Relaxed crystal structures

LaScGe (I4/mmm), no spin, relaxed in r2SCAN:
{"group": "I4/mmm", "cell": {"a": 4.377, "c": 16.238}, "sites": [["La", "4e", 0, 0, 0.3234], ["Sc", "4c", 0, 0.5, 0], ["Ge", "4e", 0, 0, 0.1185]]}

LaThSc2Ge2 (P4/mmm), relaxed in r2SCAN:
{"group": "P4/mmm", "cell": {"a": 4.32, "c": 16.25}, "sites": [["Sc", "2f", 0, 0.5, 0], ["Ge", "2g", 0, 0, 0.1201], ["La", "2h", 0.5, 0.5, 0.1787], ["Sc", "2e", 0, 0.5, 0.5], ["Ge", "2h", 0.5, 0.5, 0.3789], ["Th", "2g", 0, 0, 0.3244]]}

SrSc3Os2Ge (P4/nmm), relaxed in r2SCAN:
{"group": "P4/nmm", "origin": 2, "cell": {"a": 4.604, "c": 13.869}, "sites": [["Sc", "2a", 0.75, 0.25, 0], ["Os", "2c", 0.25, 0.25, 0.1163], ["Os", "2c", 0.25, 0.25, 0.8825], ["Sc", "4f", 0.75, 0.25, 0.2231], ["Ge", "2c", 0.25, 0.25, 0.3467], ["Sr", "2c", 0.25, 0.25, 0.5825]]}

BaSc4Os2SnGe (P4/nmm), relaxed in r2SCAN:
{"group": "P4/nmm", "origin": 2, "cell": {"a": 4.724, "c": 18.075}, "sites": [["Ge", "2c", 0.25, 0.25, 0.9981], ["Sc", "4f", 0.75, 0.25, 0.09], ["Os", "2c", 0.25, 0.25, 0.1727], ["Os", "2c", 0.25, 0.25, 0.827], ["Sc", "4f", 0.75, 0.25, 0.256], ["Sn", "2c", 0.25, 0.25, 0.3615], ["Ba", "2c", 0.25, 0.25, 0.5742]]}

Ba2Sc4Os2SnGe (P4/nmm), relaxed in r2SCAN:
{"group": "P4/nmm", "origin": 2, "cell": {"a": 4.682, "c": 23.115}, "sites": [["Ba", "2c", 0.25, 0.25, 0.9485], ["Ge", "2c", 0.25, 0.25, 0.1019], ["Sc", "4f", 0.75, 0.25, 0.1768], ["Os", "2c", 0.25, 0.25, 0.2429], ["Os", "2c", 0.25, 0.25, 0.7593], ["Sc", "4f", 0.75, 0.25, 0.3074], ["Sn", "2c", 0.25, 0.25, 0.6081], ["Ba", "2c", 0.25, 0.25, 0.4421]]}

Ba2Sc4Os2SnGe (P4/nmm), relaxed in PBEsol:
{"group": "P4/nmm", "origin": 2, "cell": {"a": 4.623, "c": 22.816}, "sites": [["Ba", "2c", 0.25, 0.25, 0.95], ["Ge", "2c", 0.25, 0.25, 0.1011], ["Sc", "4f", 0.75, 0.25, 0.1759], ["Os", "2c", 0.25, 0.25, 0.2424], ["Os", "2c", 0.25, 0.25, 0.759], ["Sc", "4f", 0.75, 0.25, 0.3081], ["Sn", "2c", 0.25, 0.25, 0.6069], ["Ba", "2c", 0.25, 0.25, 0.4437]]}

Ba2Sc4Os2SnGe (Pmma), relaxed in r2SCAN:
{"group": "Pmma", "cell": {"a": 6.631, "b": 6.625, "c": 11.587}, "sites": [["Os", "2e", 0.25, 0, 0.9972], ["Os", "2f", 0.25, 0.5, 0.0017], ["Sc", "8l", 0.4971, 0.2476, 0.1302], ["Ge", "2e", 0.25, 0, 0.2825], ["Sn", "2f", 0.25, 0.5, 0.7047], ["Ba", "2e", 0.25, 0, 0.6091], ["Ba", "2f", 0.25, 0.5, 0.386]]}

Ba2Sc4Os2SnGe (P4/nmm), relaxed in r2SCAN:
{"group": "P4/nmm", "origin": 2, "cell": {"a": 4.724, "c": 22.44}, "sites": [["Ba", "2c", 0.25, 0.25, 0.953], ["Ge", "2c", 0.25, 0.25, 0.1032], ["Sc", "4f", 0.75, 0.25, 0.1735], ["Os", "2c", 0.25, 0.25, 0.2399], ["Os", "2c", 0.25, 0.25, 0.76], ["Sc", "4f", 0.75, 0.25, 0.307], ["Sn", "2c", 0.25, 0.25, 0.3905], ["Ba", "2c", 0.25, 0.25, 0.557]]}
